Relaxed structures from a DFT study of the reaction Si-CH3 + HF → Si-F + CH4 of one molecule with one Si-CH3 bond in porous organosilicate glass (SiCOH) with two methyl groups to three Si (modelled as Si27C18O45H54)

They can include metastable forms, forms that only their symmetry keeps from distorting, and reference structures, such as a clean host or a free molecule. Many lattices were held, and may come from another functional. Learned potentials proposed many of the starting structures, and made any amorphous part.

A cell of the film after the reaction, with the volatile product taken out (17 C, 1 F, 51 H, 45 O and 27 Si atoms), relaxed in r2SCAN+rVV10:
141
Lattice="12.8993 0.5674 -0.1927 0.5635 13.8189 0.6323 -0.2116 0.6282 13.1266" pbc="T T T"
H 8.443 2.838 0.201
Si 7.698 0.518 0.347
O 0.86 2.948 0.306
H 4.116 0.966 0.469
O 10.383 6.933 0.477
O 0.934 12.495 0.745
C 7.801 2.27 0.883
H 6.814 2.744 0.901
O 2.212 6.133 1.134
O 9.705 13.589 1.109
O 7.513 10.932 1.32
O 11.175 11.44 1.51
H 4.549 11.878 1.477
O 0.809 0.732 1.697
Si 0.557 2.314 1.752
O 12.656 6.779 1.833
H 8.235 2.354 1.885
O 7.183 13.511 1.883
O 11.925 3.224 1.979
Si 11.03 6.841 1.966
H 1.257 8.935 2.139
Si 10.708 12.864 2.142
Si 0.722 13.063 2.254
O 12.019 13.782 2.344
Si 1.305 6.515 2.432
Si 6.838 11.984 2.359
C 5.02 11.776 2.461
O 10.547 5.423 2.615
H 10.915 9.183 2.719
O 1.551 2.984 2.846
C 1.544 8.257 2.949
H 4.762 10.792 2.865
C 10.479 8.229 3.029
H 9.389 8.332 3.01
H 4.594 12.537 3.124
H 6.262 1.539 3.24
Si 11.293 4.116 3.184
H 2.587 8.454 3.216
H 2.479 11.664 3.264
C 1.456 11.953 3.513
H 0.86 11.039 3.597
O 9.99 12.623 3.561
O 1.723 5.509 3.656
H 0.926 8.49 3.822
O 7.513 11.72 3.814
O 10.238 3.242 4.002
Si 1.25 4.021 4.06
O 12.541 4.562 4.148
H 10.781 8.035 4.064
C 5.949 1.539 4.288
H 5.09 0.866 4.38
H 5.606 2.547 4.544
H 1.467 12.447 4.49
Si 8.85 12.152 4.637
H 11.412 14.058 4.813
H 9.712 9.892 5.051
H 12.135 0.95 5.17
Si 10.1 2.292 5.318
F 1.825 0.945 5.383
Si 7.29 0.999 5.423
O 2.013 3.533 5.399
O 8.509 2.071 5.494
O 8.492 13.397 5.6
C 9.477 10.767 5.661
C 11.625 14.556 5.76
H 10.386 11.067 6.192
Si 1.807 2.221 6.335
H 8.732 10.476 6.407
O 10.649 3.118 6.605
H 11.391 13.86 6.573
H 12.219 5.729 6.733
O 6.697 0.85 6.923
O 0.375 2.242 7.049
O 3.011 2.086 7.369
Si 11.934 3.449 7.53
C 12.104 5.27 7.721
H 8.096 3.475 8.021
H 11.212 5.701 8.187
Si 6.679 1.503 8.404
H 12.345 12.591 8.379
H 0.067 4.975 8.528
O 5.296 2.33 8.628
H 3.501 4.871 8.579
H 9.045 2.143 8.683
C 8.076 2.647 8.736
Si 3.693 2.436 8.806
O 11.714 2.669 8.942
H 10.662 12.387 8.916
C 11.637 12.807 9.185
C 3.232 4.133 9.342
H 11.536 13.895 9.259
H 2.157 4.208 9.537
H 7.963 3.059 9.744
O 3.184 1.325 9.879
O 7.273 14.06 10.064
H 9.506 6.103 10.174
H 3.746 4.404 10.27
Si 12.042 2.777 10.525
O 12.521 10.492 10.63
Si 12.251 12.104 10.76
O -0.018 3.606 10.909
H 3.692 7.192 10.909
H 8.574 7.42 10.901
C 9.194 6.547 11.124
O 0.105 1 11.181
H 9.837 3.574 11.262
H 9.953 1.806 11.352
O 11.515 8.177 11.392
H 7.087 9.295 11.432
O 0.754 12.223 11.409
C 10.498 2.742 11.523
Si 6.984 13.696 11.599
H 8.571 5.82 11.654
Si 12.508 9.383 11.811
O 7.052 1.049 11.907
O 1.272 5.652 11.945
O 7.656 12.271 11.918
O 5.398 13.586 11.895
C 3.691 7.122 12
O 11.155 12.314 11.97
Si 4.06 14.509 11.977
Si 10.643 7.021 12.145
Si 0.155 4.527 12.225
H 4.568 2.65 12.342
H 4.301 6.26 12.289
O 1.093 8.264 12.288
O 11.624 5.746 12.402
H 4.167 8.02 12.401
C 6.814 9.598 12.447
H 5.748 9.851 12.443
Si 1.247 13.423 12.37
O 2.857 13.491 12.371
C 3.712 2.017 12.604
H 10.714 2.805 12.597
Si 1.985 6.945 12.642
H 2.824 2.654 12.671
Si 7.791 11.054 12.984
H 6.967 8.745 13.114
O 9.368 10.668 13.067
O 11.941 10.115 13.163
Si 10.838 11.313 13.213

A cell of the film after the reaction, with the volatile product taken out (17 C, 1 F, 51 H, 45 O and 27 Si atoms), relaxed in r2SCAN+rVV10:
141
Lattice="12.8993 0.5674 -0.1927 0.5635 13.8189 0.6323 -0.2116 0.6282 13.1266" pbc="T T T"
H 8.417 2.842 0.214
Si 7.651 0.529 0.337
O 0.822 2.941 0.296
H 4.109 1.015 0.444
O 10.337 6.931 0.461
O 0.886 12.52 0.737
C 7.763 2.277 0.884
H 6.78 2.759 0.894
O 2.154 6.114 1.14
O 9.653 13.591 1.097
O 7.474 10.945 1.299
H 4.504 11.874 1.447
O 11.137 11.453 1.487
O 0.763 0.74 1.711
Si 0.513 2.323 1.748
O 12.598 6.802 1.839
H 8.186 2.351 1.893
O 7.131 13.521 1.866
O 11.879 3.239 1.962
Si 10.971 6.85 1.955
H 1.227 8.938 2.123
Si 10.662 12.869 2.127
Si 6.789 11.992 2.338
Si 0.67 13.074 2.25
O 11.966 13.795 2.335
Si 1.251 6.521 2.434
C 4.972 11.776 2.433
O 10.495 5.43 2.607
H 10.815 9.197 2.686
O 1.503 3.002 2.839
H 4.716 10.792 2.839
C 1.51 8.264 2.938
C 10.394 8.239 3.004
H 9.303 8.323 2.979
H 4.541 12.537 3.092
H 6.199 1.563 3.234
Si 11.24 4.121 3.171
H 2.555 8.453 3.2
H 2.416 11.654 3.255
C 1.396 11.952 3.504
O 9.944 12.618 3.545
H 0.791 11.044 3.585
O 1.659 5.521 3.667
H 0.897 8.508 3.811
O 7.462 11.727 3.794
O 10.183 3.24 3.978
H 10.695 8.061 4.043
Si 1.193 4.028 4.06
O 12.483 4.56 4.144
C 5.889 1.554 4.282
H 5.033 0.876 4.373
H 5.541 2.558 4.548
H 1.41 12.443 4.482
Si 8.797 12.161 4.619
H 11.337 14.047 4.834
C 11.007 0.748 5.132
H 12.081 0.966 5.144
H 9.627 9.894 5.056
Si 10.045 2.304 5.306
F 1.728 0.952 5.373
Si 7.237 1.011 5.408
O 1.955 3.535 5.397
O 8.453 2.087 5.482
O 8.441 13.416 5.57
C 9.415 10.781 5.656
H 10.335 11.073 6.172
Si 1.74 2.224 6.331
H 8.674 10.513 6.416
O 10.594 3.143 6.585
H 11.359 13.892 6.599
H 12.175 5.758 6.742
O 6.652 0.851 6.91
O 0.318 2.266 7.063
O 2.953 2.066 7.35
Si 11.868 3.473 7.525
C 12.032 5.293 7.723
H 8.048 3.489 8.012
H 11.124 5.719 8.163
Si 6.625 1.519 8.385
H 12.874 5.565 8.365
H 12.369 12.584 8.368
H 3.404 4.87 8.542
O 5.244 2.354 8.591
H 8.994 2.149 8.659
C 8.027 2.656 8.72
Si 3.64 2.438 8.781
O 11.633 2.691 8.935
H 10.678 12.4 8.887
C 11.654 12.806 9.167
H 11.569 13.895 9.244
C 3.153 4.13 9.308
H 2.078 4.184 9.507
H 7.92 3.06 9.732
O 3.156 1.325 9.863
O 7.205 14.084 10.054
H 3.664 4.415 10.234
H 9.482 6.085 10.161
Si 11.984 2.781 10.514
O 12.506 10.484 10.623
O 12.841 4.167 10.709
Si 12.242 12.097 10.749
H 3.671 7.22 10.94
H 8.548 7.412 10.869
O 0.04 0.988 11.142
C 9.164 6.54 11.105
Si 3.461 0.709 11.338
H 9.896 1.822 11.347
H 9.795 3.591 11.281
O 11.479 8.176 11.383
H 7.022 9.347 11.386
O 0.743 12.208 11.418
C 10.45 2.75 11.527
H 8.534 5.818 11.636
Si 6.937 13.716 11.59
Si 12.474 9.378 11.807
O 7.007 1.07 11.896
O 1.237 5.647 11.936
O 7.623 12.294 11.9
O 11.131 12.313 11.944
O 5.354 13.592 11.903
C 3.656 7.117 12.028
Si 10.607 7.018 12.132
Si 0.118 4.522 12.216
H 4.53 2.693 12.295
H 4.255 6.241 12.298
O 1.055 8.256 12.298
O 11.591 5.746 12.397
C 6.772 9.622 12.415
H 5.705 9.867 12.443
Si 1.205 13.433 12.362
O 2.814 13.526 12.377
H 4.137 7.998 12.461
C 3.685 2.053 12.577
H 10.673 2.797 12.6
Si 1.944 6.935 12.649
H 2.792 2.681 12.652
O 9.329 10.684 13.043
Si 7.753 11.072 12.961
H 6.948 8.754 13.057
O 11.9 10.117 13.151
Si 10.802 11.321 13.192

A cell of the film after the gas was taken out (18 C, 54 H, 45 O and 27 Si atoms), relaxed in r2SCAN+rVV10:
144
Lattice="12.8993 0.5674 -0.1927 0.5635 13.8189 0.6323 -0.2116 0.6282 13.1266" pbc="T T T"
H 8.494 2.772 0.232
Si 7.707 0.467 0.354
O 0.838 2.912 0.504
O 10.388 6.817 0.488
H 3.999 0.758 0.763
C 7.849 2.209 0.915
O 1.014 12.334 0.892
H 6.874 2.704 0.952
O 9.693 13.499 1.113
O 2.232 6.072 1.219
O 7.493 10.886 1.3
H 4.519 11.8 1.448
O 11.152 11.339 1.494
O 0.777 0.637 1.803
Si 0.52 2.218 1.92
H 8.298 2.273 1.913
O 12.654 6.663 1.856
O 7.17 13.463 1.868
Si 11.028 6.749 1.981
Si 10.69 12.756 2.139
O 11.885 3.108 2.152
H 1.205 8.834 2.212
Si 6.811 11.937 2.337
C 4.992 11.723 2.432
Si 0.711 12.958 2.36
O 11.997 13.672 2.36
Si 1.289 6.416 2.5
O 10.529 5.35 2.659
H 10.947 9.104 2.708
H 4.741 10.745 2.856
C 1.472 8.162 3.035
C 10.48 8.163 3.012
H 9.393 8.289 2.954
O 1.504 2.83 3.06
H 4.559 12.493 3.08
H 6.402 1.603 3.249
Si 11.26 4.072 3.309
H 2.497 8.382 3.346
H 0.918 10.902 3.648
H 2.468 11.749 3.603
O 9.973 12.494 3.554
O 1.709 5.406 3.712
C 1.388 11.89 3.689
O 7.467 11.669 3.8
H 0.81 8.378 3.88
H 5.215 0.644 4.133
H 10.741 7.971 4.059
C 5.986 1.415 4.242
O 10.181 3.263 4.163
Si 1.219 3.951 4.212
O 12.502 4.55 4.258
H 5.496 2.333 4.585
Si 8.823 12.041 4.623
H 1.171 12.324 4.671
H 11.359 14.067 4.804
H 9.578 9.738 5.022
H 2.265 0.551 5.07
H 12.113 0.97 5.122
Si 7.282 0.871 5.429
Si 10.056 2.236 5.423
O 8.469 1.968 5.567
O 1.979 3.552 5.569
C 9.401 10.625 5.634
O 8.519 13.289 5.602
C 11.61 14.533 5.758
H 3.712 0.901 6.034
C 2.623 0.802 6.075
H 10.336 10.88 6.145
H 8.658 10.374 6.397
H 11.447 13.801 6.556
Si 1.852 2.356 6.685
O 10.564 2.988 6.771
O 6.645 0.673 6.906
H 12.171 5.633 6.871
O 0.272 2.109 6.972
H 2.951 13.787 7.376
Si 11.919 3.317 7.603
C 12.119 5.131 7.842
O 2.544 2.895 8.046
H 7.807 3.47 7.965
Si 6.491 1.416 8.338
O 5.034 2.133 8.355
H 11.277 5.557 8.398
H 12.529 12.507 8.432
H 0.136 4.783 8.591
H 8.801 2.204 8.686
C 7.804 2.655 8.694
H 10.821 12.346 8.895
O 11.803 2.532 9.027
Si 3.707 2.63 9.144
C 11.795 12.733 9.211
H 11.724 13.823 9.298
H 4.274 4.996 9.362
H 7.635 3.079 9.691
O 3.219 1.441 10.144
C 4.035 4.188 10.061
O 7.096 14.054 10.087
H 9.474 6 10.189
Si 12.055 2.654 10.621
H 3.158 4.492 10.642
H 4.88 4.079 10.749
O 12.541 10.37 10.653
Si 12.313 11.987 10.801
H 8.57 7.322 10.941
H 3.709 7.168 11.004
O 0.077 3.419 11.068
C 9.182 6.439 11.148
H 9.843 3.563 11.207
O -0.004 0.813 11.337
H 9.888 1.796 11.342
O 11.514 8.052 11.395
H 7.032 9.314 11.364
C 10.455 2.715 11.527
O 0.809 12.052 11.545
Si 6.942 13.686 11.637
H 8.557 5.715 11.68
Si 12.495 9.26 11.834
O 7.065 1.039 11.908
O 7.652 12.268 11.909
O 11.165 12.209 11.96
O 1.299 5.53 12.058
C 3.693 7.08 12.094
O 5.385 13.563 12.054
Si 10.644 6.899 12.157
Si 4.051 14.489 12.181
Si 0.178 4.406 12.343
O 1.072 8.145 12.35
O 11.624 5.624 12.414
H 4.329 6.237 12.377
C 6.753 9.604 12.382
H 5.694 9.879 12.369
O 2.851 13.433 12.448
H 4.128 7.99 12.516
Si 1.251 13.281 12.495
H 10.611 2.796 12.61
Si 1.991 6.852 12.726
H 4.526 2.528 12.761
C 3.655 1.883 12.924
H 2.77 2.524 12.987
H 6.879 8.735 13.035
O 9.329 10.604 13.032
Si 7.76 11.026 12.952
O 11.893 9.996 13.167
Si 10.811 11.213 13.198

A cell of the film with the gas or its products, at a minimum along the reaction's path (18 C, 1 F, 55 H, 45 O and 27 Si atoms), relaxed in r2SCAN+rVV10:
146
Lattice="13.1147 -0.3886 -0.0922 -0.3884 13.3201 0.3641 -0.1153 0.3827 12.5071" pbc="T T T"
O 9.872 -0.238 0.02
O 3.099 0.964 0.199
H 11.407 9.809 0.432
C 10.484 10.395 0.369
Si 10.849 12.2 0.475
O 0.803 5.038 0.655
Si 2.025 11.016 0.703
O 7.935 1.273 1.038
H 11.449 2.845 0.992
Si 7.983 13.05 0.995
Si 2.234 5.626 1.151
H 9.829 10.081 1.19
O 1.644 9.569 1.291
H 7.962 4.303 1.5
H 6.284 3.755 1.616
Si 3.11 0.306 1.662
H 3.429 3.556 1.674
O 1.905 7.006 1.929
O 2.46 12.026 1.896
O 11.605 12.547 1.878
C 7.247 3.772 2.136
C 3.114 4.438 2.243
O 4.558 0.543 2.325
H 4.466 8.677 2.286
H 6.773 9.363 2.312
O 8.001 12.161 2.352
Si 7.829 2.068 2.482
Si 2.04 8.514 2.466
O 1.989 1.011 2.586
H 4.009 4.892 2.683
H 2.462 4.095 3.053
H 7.127 4.341 3.064
C 3.741 8.84 3.09
O 9.277 2.026 3.208
O 12.666 10.559 3.228
H 8.255 9.229 3.272
C 7.224 9.6 3.279
H 3.856 9.872 3.441
Si 11.853 11.958 3.357
Si 5.572 0.215 3.536
O 6.793 1.27 3.453
O 0.923 8.697 3.636
Si 7.246 11.41 3.589
O 5.737 12.021 3.717
H 3.998 8.167 3.915
Si 1.244 1.062 4.016
H 11.248 6.377 3.99
H 6.674 9.058 4.053
O 10.465 11.673 4.12
O 0.732 2.56 4.349
O 12.688 13.013 4.251
Si 0.244 9.952 4.391
Si 9.848 1.974 4.741
O 11.296 2.7 4.721
H 9.842 7.106 4.794
H 2.664 6.12 4.915
O 4.862 0.389 4.966
C 10.781 6.569 4.962
O 8.024 11.752 4.974
O 10.046 0.434 5.211
O 2.24 0.603 5.192
O 1.38 10.792 5.184
O 12.25 8.988 5.322
Si 12.777 2.708 5.38
H 10.555 5.6 5.415
Si 9.552 12.146 5.385
H 8.553 3.884 5.591
O 0.016 4.643 5.795
H 7.72 2.351 5.909
C 8.699 2.841 5.892
H 2.988 4.672 5.871
C 2.634 5.708 5.929
Si 3.602 0.213 5.977
Si 11.905 7.559 6.024
O 0.207 7.186 6.392
H 2.391 8.385 6.357
Si 0.913 5.733 6.586
H 3.331 6.269 6.557
H 12.671 0.628 6.714
H 3.93 9.207 6.66
Si 2.03 10.762 6.677
H 9.966 10.219 6.846
O 3.107 11.972 6.784
C 12.863 1.687 6.915
H 9.093 2.841 6.913
C 10.067 11.305 6.932
C 2.88 9.15 6.964
H 11.12 11.517 7.148
H 3.818 2.335 7.201
C 3.833 1.27 7.457
H 0.737 2.154 7.474
O 11.2 7.892 7.451
H 12.128 2.028 7.652
O 0.799 11.018 7.718
H 9.472 11.644 7.786
H 4.792 1.061 7.943
H 2.833 8.823 8.007
H 3.037 1.087 8.188
O 0.92 5.39 8.18
H 4.728 10.216 8.885
Si 11.558 7.936 9.038
H 4.76 7.183 9.097
Si 0.469 10.776 9.28
O 12.356 6.576 9.422
O 12.504 9.213 9.36
H 4.573 11.846 9.545
H 2.682 3.508 9.639
H 4.489 5.518 9.635
Si 0.561 6.046 9.617
H 9.44 8.939 9.741
H 9.372 7.17 9.828
C 4.663 10.789 9.813
O -0.141 12.135 9.917
C 4.619 6.548 9.979
C 10.006 8.042 10.012
O 1.84 10.382 10.028
O 1.798 6.964 10.115
H 4.072 2.52 10.162
H 5.603 10.658 10.358
C 3.207 3.093 10.505
O 0.267 4.829 10.626
H 5.539 6.589 10.571
O 1.371 0.903 10.662
Si 3.236 10.256 10.84
Si 3.18 7.138 10.962
H 3.593 3.92 11.112
H 10.223 8.085 11.084
O 3.385 8.713 11.318
Si 0.007 12.964 11.297
H 6.643 13.412 11.373
Si 2.101 2.071 11.544
F 6.362 2.782 11.663
O 11.673 13.062 11.737
H 11.003 2.828 11.808
H 9.871 10.534 11.932
H 6.934 11.774 11.987
Si 0.073 4.3 12.158
O 3.139 11.216 12.161
H 6.902 2.384 12.34
O 0.952 2.938 12.29
C 6.66 12.795 12.277
H 10.832 4.503 12.373
O 3.059 6.319 12.359
O 0.619 11.995 12.446
C 11.428 3.59 12.469
H 5.643 12.77 12.683

A cell of the film with the gas or its products, at a minimum along the reaction's path (18 C, 1 F, 55 H, 45 O and 27 Si atoms), relaxed in r2SCAN+rVV10:
146
Lattice="13.1147 -0.3886 -0.0922 -0.3884 13.3201 0.3641 -0.1153 0.3827 12.5071" pbc="T T T"
O 3.017 0.996 0.2
C 10.494 10.331 0.341
O 9.447 13.006 0.348
H 11.43 9.765 0.383
Si 10.809 12.14 0.436
O 0.664 5.026 0.611
Si 8.405 -0.092 0.728
Si 1.928 11.044 0.72
H 11.254 2.777 0.767
Si 2.081 5.623 1.132
H 9.865 10.014 1.18
H 6.056 3.254 1.299
O 1.537 9.599 1.296
H 7.527 4.237 1.415
O 8.477 1.308 1.549
Si 3.022 0.344 1.671
H 3.241 3.554 1.744
O 11.637 12.524 1.785
O 1.728 7.02 1.864
O 2.33 12.07 1.908
C 6.842 3.598 1.98
H 4.374 8.571 2.096
O 7.808 11.997 2.139
O 4.484 0.554 2.312
C 2.931 4.461 2.274
H 6.632 9.21 2.339
Si 1.963 8.507 2.426
O 1.921 1.079 2.594
Si 7.74 2.173 2.714
H 3.827 4.918 2.707
H 6.373 4.207 2.758
C 3.708 8.759 2.945
H 2.262 4.157 3.085
O 12.663 10.555 3.18
H 8.133 9.149 3.275
C 7.101 9.517 3.276
H 3.888 9.783 3.292
Si 11.831 11.942 3.281
Si 5.481 0.155 3.526
O 6.715 1.187 3.522
Si 7.127 11.343 3.465
O 5.622 11.961 3.647
O 0.925 8.705 3.662
O 8.845 2.693 3.775
H 3.992 8.073 3.751
Si 1.137 1.103 4.007
O 10.409 11.636 3.969
H 6.571 9.033 4.1
H 11.112 6.278 4.152
O 12.621 13.005 4.203
O 0.57 2.581 4.328
Si 0.205 9.959 4.376
O 9.949 0.506 4.783
O 7.957 11.75 4.805
O 4.724 0.258 4.938
O 11.192 2.819 4.896
H 2.64 6.254 4.876
Si 9.742 2.099 4.998
H 9.747 7.083 4.955
C 10.692 6.557 5.124
O 2.129 0.673 5.199
O 1.31 10.814 5.199
Si 9.471 12.214 5.177
O 12.169 8.998 5.258
Si 12.72 2.787 5.427
H 10.477 5.628 5.662
O 0.035 4.72 5.758
H 2.974 4.779 5.787
C 2.626 5.814 5.879
Si 3.481 0.242 5.979
Si 11.863 7.615 6.062
H 2.475 8.421 6.327
O 0.182 7.261 6.41
H 3.336 6.356 6.51
H 7.939 1.969 6.641
C 8.931 2.432 6.615
Si 0.913 5.815 6.559
H 3.959 9.363 6.55
Si 1.946 10.757 6.696
H 12.665 0.741 6.812
H 8.803 3.507 6.78
H 9.882 10.457 6.841
C 9.993 11.546 6.807
C 2.936 9.219 6.912
O 2.899 12.051 6.907
C 12.901 1.8 6.973
H 11.05 11.77 6.992
H 3.866 2.412 7.085
C 3.813 1.363 7.393
H 9.515 2.027 7.449
H 0.814 2.241 7.443
O 11.226 8.042 7.497
H 9.409 11.985 7.623
O 0.677 10.829 7.72
H 12.239 2.167 7.765
H 4.763 1.107 7.874
H 2.973 8.889 7.954
H 3.02 1.266 8.142
O 0.95 5.443 8.147
H 4.812 10.176 9.035
Si 11.531 7.942 9.089
H 4.703 7.26 9.16
Si 0.441 10.716 9.31
O 12.29 6.537 9.38
F 10.666 1.226 9.575
H 2.589 3.524 9.636
H 4.395 5.582 9.623
Si 0.528 6.058 9.584
O 12.5 9.164 9.551
H 4.649 11.816 9.67
H 9.316 7.158 9.764
H 9.406 8.926 9.799
O -0.151 12.122 9.869
C 4.538 6.593 10.014
C 9.954 8.007 10.027
O 1.864 10.42 10.003
C 4.702 10.76 9.953
H 3.971 2.528 10.144
O 1.718 7.018 10.125
H 11.109 0.675 10.216
C 3.115 3.108 10.501
O 1.304 0.907 10.645
O 0.268 4.813 10.566
H 5.449 6.597 10.621
H 5.603 10.614 10.557
Si 3.207 10.268 10.899
Si 3.087 7.162 10.995
H 3.498 3.94 11.104
H 10.137 7.976 11.105
Si -0.037 12.95 11.246
H 7.119 1.136 11.261
O 3.293 8.726 11.401
Si 2.007 2.082 11.54
H 10.897 2.917 11.534
O 11.583 13.031 11.636
H 6.488 12.713 11.801
H 9.859 10.457 11.919
C 6.94 0.337 11.987
Si -0.031 4.296 12.085
H 10.738 4.538 12.235
O 3.059 11.248 12.199
O 0.834 2.927 12.266
C 11.303 3.602 12.285
O 2.947 6.294 12.361
O 0.529 12.005 12.428
H 5.968 0.514 12.461

A cell of the film with the gas or its products, at a minimum along the reaction's path (18 C, 1 F, 55 H, 45 O and 27 Si atoms), relaxed in r2SCAN+rVV10:
146
Lattice="13.1147 -0.3886 -0.0922 -0.3884 13.3201 0.3641 -0.1153 0.3827 12.5071" pbc="T T T"
O 3.073 1.126 0.169
O 9.382 12.902 0.309
H 6.255 9.867 0.42
C 10.681 10.359 0.364
Si 10.842 12.191 0.427
H 11.652 9.873 0.501
O 0.78 5.245 0.623
H 7.441 8.551 0.667
Si 2.001 11.195 0.682
H 11.424 3.059 0.955
Si 7.948 12.987 1.023
O 8.013 1.17 1.128
Si 2.219 5.812 1.124
H 7.986 4.248 1.236
H 10.006 10.004 1.151
O 1.595 9.751 1.262
H 6.302 3.706 1.365
Si 3.086 0.479 1.64
H 3.356 3.712 1.663
O 11.539 12.667 1.824
C 7.254 3.78 1.901
O 1.902 7.193 1.901
O 2.418 12.201 1.885
C 3.08 4.614 2.22
H 4.427 8.916 2.171
O 7.856 11.944 2.249
O 4.532 0.71 2.305
Si 7.832 2.124 2.436
Si 2.024 8.704 2.433
O 1.969 1.21 2.549
H 3.996 5.046 2.638
H 7.108 4.44 2.763
H 6.577 9.216 2.923
H 2.429 4.305 3.045
C 3.735 9.05 3.011
O 9.251 2.206 3.221
O 12.64 10.729 3.207
Si 11.817 12.122 3.316
H 3.849 10.075 3.379
Si 5.533 0.382 3.529
O 6.764 1.424 3.455
O 0.919 8.874 3.616
Si 7.159 11.5 3.661
O 5.675 12.176 3.734
O 13.039 -0.116 3.81
H 4.039 8.362 3.807
H 8.138 9.292 3.755
C 7.109 9.669 3.761
Si 1.198 1.262 3.964
H 11.186 6.478 4.046
O 10.436 11.856 4.1
O 0.669 2.757 4.286
Si 0.218 10.119 4.367
Si 9.836 2.182 4.743
O 11.256 2.967 4.718
H 6.634 9.342 4.69
O 4.801 0.573 4.947
H 2.668 6.351 4.891
H 9.795 7.212 4.873
O 7.996 12.094 4.92
C 10.75 6.699 5.026
O 10.122 0.652 5.207
O 2.178 0.812 5.157
O 1.345 10.96 5.172
Si 12.752 2.92 5.345
O 12.208 9.144 5.272
Si 9.538 12.377 5.359
H 10.553 5.742 5.519
H 8.466 4.027 5.617
O 0.04 4.841 5.77
H 2.996 4.887 5.822
H 7.705 2.455 5.924
C 8.661 2.989 5.909
C 2.643 5.922 5.899
Si 3.534 0.422 5.951
Si 11.891 7.736 6.024
O 0.208 7.384 6.384
H 2.438 8.557 6.398
H 3.345 6.473 6.531
H 3.96 9.461 6.511
Si 0.926 5.936 6.564
H 12.634 0.825 6.655
Si 2.007 10.933 6.658
H 9.839 10.422 6.813
O 3.022 12.193 6.789
C 12.834 1.88 6.867
H 9.061 2.998 6.928
C 2.947 9.371 6.918
C 9.99 11.502 6.907
H 11.05 11.661 7.139
H 3.784 2.552 7.164
C 3.768 1.489 7.425
H 0.707 2.337 7.429
O 11.215 8.111 7.454
H 12.098 2.217 7.606
O 0.766 11.097 7.703
H 9.4 11.868 7.753
H 4.712 1.254 7.927
H 3.018 9.099 7.975
H 2.956 1.326 8.143
O 0.942 5.586 8.158
Si 11.547 8.109 9.047
H 4.759 7.371 9.082
H 4.982 10.285 9.081
Si 0.47 10.916 9.28
H 4.414 11.943 9.302
O 12.343 6.739 9.399
O 12.488 9.377 9.424
H 2.662 3.66 9.612
H 4.415 5.703 9.559
Si 0.561 6.23 9.596
H 9.331 7.333 9.723
H 9.426 9.099 9.771
C 4.675 11.02 9.831
C 4.591 6.712 9.942
O -0.113 12.309 9.87
C 9.974 8.177 9.991
O 1.851 10.537 10.012
H 4.029 2.645 10.129
O 1.78 7.163 10.111
C 3.183 3.243 10.48
H 5.513 6.694 10.532
H 5.53 11.232 10.479
O 0.279 5.001 10.595
O 1.29 1.108 10.651
Si 3.249 10.44 10.833
Si 3.171 7.324 10.945
H 3.581 4.073 11.075
H 10.156 8.137 11.069
O 3.407 8.892 11.303
Si -0.025 13.128 11.259
Si 2.061 2.246 11.533
O 11.611 13.149 11.686
H 11.016 2.992 11.775
H 6.246 8.913 11.755
H 7.556 10.118 11.865
H 10.154 10.425 11.908
Si 0.064 4.495 12.132
O 3.123 11.388 12.158
O 0.948 3.141 12.296
H 10.811 4.679 12.292
O 3.055 6.492 12.335
C 11.417 3.777 12.424
C 6.817 9.551 12.432
O 0.608 12.182 12.412
F 6.739 12.979 12.445
